Relaxed structures: R-3m NaHoS2(10-14) on R-3m CaCN2(01-12)

3 cells of NaHoS2(10-14) on 5 of CaCN2(01-12), with [3-2-1-1] along [4-3-11]; the film is strained by +4.1% and +0.8% in the plane and −0.8% along its normal. The learned potential PET-MAD placed the film on the substrate, for up to three pairs of terminations. DFT then relaxed up to 6 Å on each side of the interface, with the rest of the substrate held and the rest of the film rigid, and the same atoms of each slab alone.

The interface (35 C, 35 Ca, 21 Ho, 70 N, 21 Na and 42 S atoms), relaxed in r2SCAN+rVV10:
224
Lattice="-7.3338 5.3789 0 -3.6669 -10.7578 0 0 0 51.2" pbc="T T F"
N -5.499 -9.076 6.721
N -9.165 -3.698 6.721
N -5.499 -3.697 6.721
N -1.832 -3.697 6.721
N -5.499 1.681 6.721
C -9.165 -4.857 7.086
C -5.498 -4.857 7.086
C -1.831 -4.857 7.086
C -5.498 0.521 7.086
C -1.831 0.521 7.086
Ca -7.33 -7.609 7.163
Ca -3.664 -7.609 7.163
Ca -7.33 -2.231 7.163
Ca -3.664 -2.231 7.163
Ca -7.33 3.148 7.163
N -9.164 -6.034 7.476
N -5.497 -6.034 7.476
N -9.164 -0.655 7.476
N -5.497 -0.655 7.476
N -1.83 -0.655 7.476
N -7.334 -7.792 9.563
N -3.667 -7.792 9.563
N -7.334 -2.413 9.563
N -3.667 -2.413 9.563
N -7.334 2.966 9.563
C -3.667 -8.927 10.024
Ca -9.166 -6.234 9.983
Ca -5.499 -6.234 9.983
C -7.334 -3.548 10.024
C -3.667 -3.548 10.024
Ca -9.165 -0.855 9.983
Ca -5.499 -0.855 9.983
Ca -1.832 -0.855 9.983
C -7.334 1.831 10.024
C -3.667 1.831 10.024
N -3.666 -10.062 10.485
N -7.333 -4.683 10.485
N -3.666 -4.683 10.485
N -7.333 0.696 10.485
N -3.666 0.696 10.485
N -9.167 -6.558 12.443
N -5.5 -6.558 12.443
N -9.167 -1.179 12.443
N -5.5 -1.179 12.443
N -1.833 -1.179 12.443
Ca -3.667 -10.379 12.928
C -5.5 -7.689 12.928
Ca -7.334 -5 12.928
Ca -3.667 -5 12.928
C -9.167 -2.31 12.928
C -5.5 -2.31 12.928
C -1.834 -2.31 12.928
Ca -7.334 0.379 12.928
Ca -3.667 0.379 12.928
C -5.5 3.069 12.928
N -5.5 -8.82 13.412
N -9.167 -3.441 13.412
N -5.5 -3.441 13.412
N -1.834 -3.441 13.412
N -5.5 1.938 13.412
N -3.667 -10.687 15.363
N -7.334 -5.308 15.363
N -3.667 -5.308 15.363
N -7.334 0.071 15.363
N -3.667 0.071 15.363
Ca -5.5 -9.129 15.847
C -7.334 -6.439 15.847
C -3.667 -6.439 15.847
Ca -9.167 -3.75 15.847
Ca -5.5 -3.75 15.847
Ca -1.834 -3.75 15.847
C -7.334 -1.06 15.847
C -3.667 -1.06 15.847
Ca -5.5 1.629 15.847
C -7.334 4.319 15.847
N -7.334 -7.57 16.331
N -3.667 -7.57 16.331
N -7.334 -2.191 16.331
N -3.667 -2.191 16.331
N -7.334 3.188 16.331
N -9.167 -4.058 18.282
N -5.5 -4.058 18.282
N -1.833 -4.058 18.282
N -5.5 1.321 18.282
N -1.833 1.321 18.282
Ca -7.334 -7.879 18.766
Ca -3.667 -7.879 18.766
C -9.167 -5.189 18.766
C -5.5 -5.189 18.766
C -1.834 -5.189 18.766
Ca -7.334 -2.5 18.766
Ca -3.667 -2.5 18.766
C -5.5 0.19 18.766
C -1.833 0.19 18.766
Ca -7.334 2.879 18.766
N -9.167 -6.32 19.25
N -5.5 -6.32 19.25
N -9.167 -0.941 19.25
N -5.5 -0.941 19.25
N -1.833 -0.941 19.25
N -3.643 -8.151 21.205
N -7.328 -2.807 21.237
N -3.681 -2.83 21.212
N -7.33 2.596 21.197
N -3.661 2.609 21.192
C -3.673 -9.31 21.606
Ca -9.159 -6.576 21.617
C -3.657 1.459 21.619
Ca -5.486 -6.649 21.66
C -7.304 -3.956 21.672
C -3.692 -3.962 21.686
Ca -1.853 -1.273 21.674
Ca -9.141 -1.215 21.735
Ca -5.493 -1.24 21.709
C -7.309 1.473 21.691
N -3.698 -10.467 22.009
N -7.289 -5.105 22.107
N -3.657 0.317 22.063
N -3.693 -5.092 22.169
N -7.291 0.353 22.194
N -5.552 4.054 24.009
N -5.419 -8.844 24.188
N -1.887 -1.449 24.212
N -9.131 -1.265 24.192
N -5.329 -1.179 24.202
C -5.482 -2.404 24.317
Ca -3.724 -10.559 24.404
N -5.635 -3.604 24.384
C -9.235 -2.458 24.494
Ca -3.581 0.386 24.487
Ca -7.44 -5.092 24.611
Ca -3.677 -5.01 24.629
Ca -7.208 0.194 24.645
C -5.469 2.971 24.561
C -5.424 -7.731 24.669
C -1.803 -2.566 24.712
N -9.328 -3.643 24.777
N -5.445 -6.576 25.132
N -1.728 -3.697 25.2
N -5.382 1.895 25.154
S -7.976 -5.621 27.385
S -4.381 -3.815 27.435
Ho -5.369 -6.37 27.536
Ho -5.388 2.612 27.492
S -7.899 3.594 27.537
S -2.675 -6.938 27.603
Ho -1.745 -4.261 27.625
Na -7.19 -2.782 27.573
S -6.513 0.049 27.557
S -2.711 1.738 27.55
Na -10.59 -4.425 27.709
Na -3.473 -1.085 27.729
S -5.347 -6.439 30.243
S -5.294 2.526 30.209
Ho -2.664 -7.11 30.303
Na -8.132 -5.403 30.281
S -1.649 -4.532 30.297
Na -4.53 -3.614 30.298
Na -0.731 -1.742 30.326
Ho -6.351 0.007 30.309
Ho -2.658 1.76 30.287
S -3.637 -9.692 30.4
S -7.35 -2.551 30.378
S -3.694 -0.79 30.401
S -2.628 -7.232 33.026
S -6.295 -0.061 33.026
S -2.628 1.732 33.026
Ho -3.621 -9.797 33.087
Na -5.453 -6.21 33.087
S -8.281 -5.188 33.148
Na -1.786 -4.417 33.087
S -4.614 -3.395 33.148
Ho -7.288 -2.625 33.087
S -0.947 -1.602 33.148
Ho -3.621 -0.832 33.087
Na -5.453 2.755 33.087
S -3.569 -9.875 35.801
S -7.236 -2.703 35.801
S -3.569 -0.91 35.801
Na -2.727 -7.059 35.863
S -5.554 -6.037 35.924
Ho -8.228 -5.267 35.862
S -1.888 -4.244 35.924
Ho -4.561 -3.474 35.862
Ho -0.895 -1.681 35.862
Na -6.394 0.113 35.863
Na -2.727 1.906 35.863
S -5.554 2.928 35.924
Na -3.668 -9.701 38.638
Ho -5.502 -6.117 38.638
S -8.177 -5.345 38.577
Ho -1.835 -4.324 38.638
S -4.51 -3.552 38.577
Na -7.335 -2.53 38.638
S -0.843 -1.759 38.577
Na -3.668 -0.737 38.638
Ho -5.502 2.848 38.638
S -6.495 -8.679 38.7
S -2.828 -6.886 38.7
S -6.495 0.285 38.7
S -3.781 -9.553 41.441
S -5.454 -6.189 41.375
S -1.787 -4.396 41.375
S -7.448 -2.382 41.441
S -3.781 -0.589 41.441
S -5.454 2.776 41.375
Ho -2.795 -6.95 41.455
Na -8.275 -5.199 41.459
Na -4.608 -3.406 41.459
Na -0.941 -1.613 41.459
Ho -6.462 0.221 41.455
Ho -2.795 2.014 41.455
Ho -3.681 -9.732 44.064
Ho -7.347 -2.56 44.064
Ho -3.68 -0.767 44.064
S -2.695 -7.125 44.17
Na -5.575 -6.015 44.237
Na -1.908 -4.222 44.237
S -6.362 0.047 44.17
S -2.695 1.84 44.17
Na -5.575 2.949 44.237
S -8.406 -5.021 44.331
S -4.739 -3.228 44.331
S -1.073 -1.435 44.331

The strained slab of R-3m NaHoS2(10-14) alone (21 Ho, 21 Na and 42 S atoms), relaxed in r2SCAN+rVV10:
84
Lattice="-7.3338 5.3789 0 -3.6669 -10.7578 0 0 0 30.24" pbc="T T F"
S -7.988 -5.567 6.685
S -4.32 -3.775 6.685
S -7.988 3.398 6.685
Na -3.467 -9.935 6.766
S -2.713 -7.027 6.848
Na -7.143 -2.764 6.767
Na -3.47 -0.969 6.766
S -6.38 0.146 6.847
S -2.714 1.939 6.848
Ho -5.386 -6.226 6.96
Ho -1.719 -4.433 6.961
Ho -5.386 2.738 6.961
Ho -2.617 -7.194 9.55
Na -8.136 -5.355 9.538
Na -4.469 -3.56 9.536
Na -0.804 -1.769 9.537
Ho -6.284 -0.022 9.55
Ho -2.617 1.771 9.549
S -3.633 -9.734 9.628
S -5.293 -6.394 9.556
S -1.626 -4.6 9.557
S -7.3 -2.562 9.628
S -3.633 -0.769 9.628
S -5.293 2.571 9.557
Ho -3.581 -9.813 12.347
S -2.588 -7.249 12.286
Na -5.413 -6.226 12.347
Na -1.746 -4.433 12.347
Ho -7.248 -2.642 12.347
Ho -3.581 -0.848 12.347
S -6.255 -0.077 12.286
S -2.588 1.716 12.286
Na -5.413 2.739 12.347
S -8.241 -5.204 12.409
S -4.574 -3.411 12.409
S -0.907 -1.618 12.409
S -3.529 -9.892 15.062
Na -2.687 -7.076 15.123
Ho -8.189 -5.284 15.123
Ho -4.522 -3.491 15.123
S -7.196 -2.72 15.062
Ho -0.855 -1.698 15.123
S -3.529 -0.927 15.062
Na -6.354 0.096 15.123
Na -2.687 1.889 15.123
S -5.515 -6.054 15.184
S -1.848 -4.261 15.184
S -5.515 2.911 15.184
S -8.137 -5.362 17.837
S -4.47 -3.569 17.837
S -0.803 -1.776 17.837
Na -3.628 -9.718 17.899
Ho -5.463 -6.133 17.898
Ho -1.796 -4.34 17.898
Na -7.295 -2.546 17.899
Na -3.628 -0.753 17.899
Ho -5.463 2.832 17.898
S -6.456 -8.696 17.96
S -2.789 -6.903 17.96
S -6.456 0.269 17.96
S -5.414 -6.206 20.636
S -1.747 -4.413 20.636
S -5.414 2.759 20.636
S -3.741 -9.57 20.701
Ho -2.755 -6.967 20.715
Na -8.236 -5.216 20.719
Na -4.569 -3.423 20.719
S -7.408 -2.398 20.701
Na -0.902 -1.63 20.719
S -3.741 -0.605 20.701
Ho -6.422 0.205 20.715
Ho -2.755 1.998 20.715
Ho -3.641 -9.749 23.325
Ho -7.308 -2.577 23.325
Ho -3.641 -0.784 23.325
S -2.655 -7.142 23.43
S -6.322 0.03 23.43
S -2.655 1.823 23.43
Na -5.535 -6.032 23.498
Na -1.868 -4.239 23.498
Na -5.535 2.933 23.498
S -8.367 -5.038 23.591
S -4.7 -3.245 23.591
S -1.033 -1.452 23.591
